Relaxed structures from a DFT study of anatase TiO2 with 1 Mg for Ti and 2 interstitial H in 8 formula units; lowest arrangement found, stress-free

They can include metastable forms, forms that only their symmetry keeps from distorting, and reference structures, such as a clean host or a free molecule. Many lattices were held, and may come from another functional. Learned potentials proposed many of the starting structures, and made any amorphous part.

A crystal, started in the anatase structure (2 H, 1 Mg, 16 O and 7 Ti atoms), loosely relaxed in PBEsol with the lattice free:
26
Lattice="3.7421 3.8166 0.0112 3.7572 -3.8317 -0.0122 0.0011 -0.0289 -9.6124" pbc="T T T"
Ti 3.811 0.042 -9.564
Ti 3.741 -3.799 -9.512
O 3.769 -1.878 -9.191
O 3.754 1.917 -9.124
O 3.78 -3.811 -7.627
O 3.769 0.01 -7.54
Ti 3.768 -1.886 -7.232
Ti 3.77 1.923 -7.194
O 1.894 -1.882 -6.811
O 5.648 -1.91 -6.802
O 3.766 -2.187 -5.24
O 3.761 2.145 -5.146
Ti 1.954 -1.842 -4.781
Ti 1.911 1.806 -4.792
H 4.223 -0.015 -4.562
O 2.249 -0.007 -4.526
O 5.215 -0.016 -4.515
O 5.435 -2.054 -2.912
O 2.079 -1.859 -2.908
Ti 2.001 -0.003 -2.368
Mg 5.614 -0.025 -2.403
H 3.775 2.365 -2.045
O 3.773 3.354 -2.003
O 3.743 0.246 -1.9
O 1.855 0.07 -0.414
O 5.662 0.068 -0.292

A crystal, started in the anatase structure (2 H, 1 Mg, 16 O and 7 Ti atoms), loosely relaxed in PBEsol with the lattice free:
26
Lattice="3.764 3.8427 0.0285 3.7448 -3.8236 -0.014 -0.018 -0.0525 -9.5872" pbc="T T T"
Ti 3.758 0.033 -9.577
Ti 0.083 0.007 -9.449
O 3.801 -1.887 -9.183
O 3.806 1.92 -9.103
O 0.051 -0.004 -7.554
O 3.833 0.001 -7.584
Ti 3.815 -1.867 -7.222
Ti 3.818 1.87 -7.176
O 1.93 -1.927 -6.804
O 1.943 1.902 -6.783
O 3.801 -1.682 -5.222
O 3.809 1.715 -5.128
Ti 1.991 -1.991 -4.793
Ti 5.712 -1.81 -4.769
H 0.537 -0.011 -4.554
O 1.525 -0.012 -4.504
O 5.94 0.012 -4.513
O 2.144 -2.005 -2.897
O 5.52 -1.82 -2.9
Mg 1.944 0.013 -2.396
Ti 5.627 0.033 -2.357
H 3.832 2.377 -1.99
O 3.853 0.244 -1.948
O 3.818 3.364 -1.932
O 5.735 0.122 -0.412
O 1.924 0.102 -0.29

A crystal, started in the anatase structure (2 H, 1 Mg, 16 O and 7 Ti atoms), loosely relaxed in PBEsol with the lattice free:
26
Lattice="3.7988 3.8498 -0.0112 3.7759 -3.8269 0.0055 0.007 0.0206 -9.542" pbc="T T T"
Ti 3.764 -3.704 -9.462
Ti 3.717 0.096 -9.469
O 3.757 -1.867 -9.161
O 3.73 1.97 -9.204
O 3.786 0.063 -7.595
O 7.504 0.079 -7.56
Ti 3.717 1.968 -7.171
Ti 3.793 -1.855 -7.118
O 5.643 -1.854 -6.892
O 1.846 -1.757 -6.821
O 3.814 1.758 -5.254
O 3.699 -1.822 -5.216
Ti 1.824 -1.796 -4.889
Mg 1.867 1.882 -4.809
H 6.958 0.063 -4.459
O 5.974 0.071 -4.361
O 1.673 -0.05 -4.278
O 2.174 1.919 -2.657
O 5.413 1.891 -2.727
H 3.159 1.904 -2.594
Ti 1.754 -0.142 -2.367
Ti 5.549 0.071 -2.265
O 3.74 -0.175 -2.052
O 3.734 -3.694 -1.967
O 1.851 -0.01 -0.379
O 5.625 0.082 -0.396

A crystal, started in the anatase structure (2 H, 1 Mg, 16 O and 7 Ti atoms), loosely relaxed in PBEsol with the lattice free:
26
Lattice="3.8451 3.792 0.0112 3.8359 -3.7828 -0.0139 0.0035 -0.0312 -9.5372" pbc="T T T"
O 3.889 -1.947 -9.177
O 3.836 1.845 -9.166
O 3.681 -0.062 -7.578
O 0.105 -0.078 -7.516
Ti 3.885 -1.904 -7.308
Ti 3.685 1.869 -7.179
H 5.76 0.518 -6.947
O 5.772 1.501 -6.877
O 5.705 -1.816 -6.847
O 3.758 1.72 -5.271
O 3.842 -1.544 -5.193
H 3.853 -0.563 -5.076
Ti 2.008 1.868 -4.658
Mg 5.699 1.883 -4.746
O 5.818 -0.049 -4.311
O 1.709 0.056 -4.339
O 1.934 -1.9 -2.668
O 2.044 1.872 -2.725
Ti 1.909 -0.056 -2.41
Ti 5.791 0.036 -2.417
O 3.851 -3.769 -1.975
O 3.869 -0.043 -2.001
O 1.932 -0.031 -0.399
O 5.771 -0.003 -0.349
Ti 0.096 -0.055 -0.069
Ti 3.923 0.009 -0.107

A crystal, started in the anatase structure (2 H, 1 Mg, 16 O and 7 Ti atoms), relaxed in PBEsol with the lattice free:
26
Lattice="3.7562 3.7566 -0.0035 3.7571 -3.7575 0.0191 -0.0193 0.0278 -9.6851" pbc="T T T"
O 3.657 1.886 -9.344
O 3.726 -1.837 -9.247
O 4.298 -0.006 -7.667
H 5.307 0.011 -7.689
O 7.006 0.083 -7.707
Ti 3.803 -1.968 -7.259
Mg 3.726 1.92 -7.277
O 1.917 -1.28 -6.88
H 1.908 -0.272 -6.848
O 1.813 1.436 -6.834
O 3.702 -1.943 -5.278
O 3.747 1.874 -5.209
Ti 1.871 1.829 -4.863
Ti 5.564 1.867 -4.777
O 5.585 -0.036 -4.453
O 1.878 -0.011 -4.362
O 5.582 1.857 -2.855
O 5.58 -1.892 -2.828
Ti 1.819 0.002 -2.409
Ti 5.601 -0.033 -2.444
O 3.704 -0.023 -1.998
O 7.469 -0.014 -2.009
O 5.592 0.024 -0.494
O 1.819 -0.029 -0.402
Ti 3.71 0.014 -0.067
Ti 7.427 -0.046 -0.004

A crystal, started in the anatase structure (2 H, 1 Mg, 16 O and 7 Ti atoms), relaxed in r2SCAN+rVV10 with the lattice free:
26
Lattice="3.7663 3.7673 -0.0029 3.7674 -3.7684 0.0222 -0.0244 0.0312 -9.6292" pbc="T T T"
O 3.654 1.894 -9.295
O 3.739 -1.834 -9.198
O 4.278 0.011 -7.596
H 5.265 0.024 -7.616
O 7.064 0.082 -7.648
Ti 3.819 -1.974 -7.215
Mg 3.729 1.934 -7.234
O 1.913 -1.307 -6.864
H 1.911 -0.322 -6.833
O 1.825 1.485 -6.804
O 3.707 -1.951 -5.239
O 3.758 1.887 -5.173
Ti 1.887 1.836 -4.841
Ti 5.582 1.872 -4.744
O 5.592 -0.035 -4.432
O 1.884 -0.009 -4.347
O 5.599 -1.896 -2.797
O 5.6 1.864 -2.83
Ti 1.82 0.007 -2.395
Ti 5.617 -0.033 -2.426
O 3.714 -0.022 -1.992
O 7.489 -0.014 -2.005
O 5.607 0.032 -0.477
O 1.822 -0.033 -0.39
Ti 3.717 0.014 -0.068
Ti 7.445 -0.053 0.006

A crystal, started in the anatase structure (2 H, 1 Mg, 16 O and 7 Ti atoms), relaxed in LDA with the lattice free:
26
Lattice="3.7234 3.7235 -0.0006 3.7242 -3.7243 0.0168 -0.0202 0.0211 -9.5906" pbc="T T T"
O 3.692 -1.835 -9.158
O 3.625 1.861 -9.242
O 4.27 -0.019 -7.592
H 5.292 0.002 -7.608
O 6.913 0.071 -7.621
Ti 3.761 -1.953 -7.19
Mg 3.693 1.891 -7.204
O 1.897 -1.263 -6.812
H 1.883 -0.242 -6.788
O 1.796 1.387 -6.775
O 3.672 -1.922 -5.226
O 3.71 1.859 -5.166
Ti 1.856 1.813 -4.815
Ti 5.518 1.853 -4.742
O 5.536 -0.033 -4.416
O 1.863 -0.014 -4.324
O 5.531 -1.877 -2.805
O 5.532 1.84 -2.824
Ti 1.805 -0.004 -2.383
Ti 5.548 -0.031 -2.422
O 3.672 -0.023 -1.979
O 7.402 -0.016 -1.986
O 5.54 0.02 -0.484
O 1.804 -0.033 -0.39
Ti 3.68 0.014 -0.053
Ti 7.362 -0.044 -0.001
